Relaxed crystal structures

Bi2UO6 (P-3m1), relaxed in r2SCAN+rVV10:
{"group": "P-3m1", "cell": {"a": 3.872, "c": 9.517}, "sites": [["Bi", "2d", "1/3", "2/3", 0.3423], ["U", "1a", 0, 0, 0], ["O", "2c", 0, 0, 0.212], ["O", "2d", "1/3", "2/3", 0.5804], ["O", "2d", "1/3", "2/3", 0.9522]]}

BiGaO3 (P4mm), relaxed in r2SCAN:
{"group": "P4mm", "cell": {"a": 3.675, "c": 4.746}, "sites": [["Bi", "1a", 0, 0, 0], ["Ga", "1b", 0.5, 0.5, 0.5607], ["O", "1b", 0.5, 0.5, 0.1781], ["O", "2c", 0.5, 0, 0.7053]]}

BiGaO3 (P4mm), relaxed in r2SCAN+rVV10:
{"group": "P4mm", "cell": {"a": 3.667, "c": 4.694}, "sites": [["Bi", "1a", 0, 0, 0], ["Ga", "1b", 0.5, 0.5, 0.558], ["O", "1b", 0.5, 0.5, 0.1713], ["O", "2c", 0.5, 0, 0.7013]]}

Bi2CrO6 (I-42m), relaxed in r2SCAN+rVV10:
{"group": "I-42m", "cell": {"a": 4.164, "c": 15.23}, "sites": [["Bi", "4e", 0, 0, 0.3236], ["Cr", "2a", 0, 0, 0], ["O", "4d", 0, 0.5, 0.25], ["O", "8i", 0.2228, 0.2228, 0.0642]]}

YBiUO6 (P3m1), relaxed in r2SCAN+rVV10:
{"group": "P3m1", "cell": {"a": 3.821, "c": 9.466}, "sites": [["U", "1a", 0, 0, 0], ["Bi", "1b", "1/3", "2/3", 0.3586], ["Y", "1c", "2/3", "1/3", 0.6668], ["O", "1a", 0, 0, 0.2095], ["O", "1a", 0, 0, 0.7825], ["O", "1b", "1/3", "2/3", 0.5958], ["O", "1c", "2/3", "1/3", 0.4278], ["O", "1b", "1/3", "2/3", 0.9443], ["O", "1c", "2/3", "1/3", 0.0457]]}
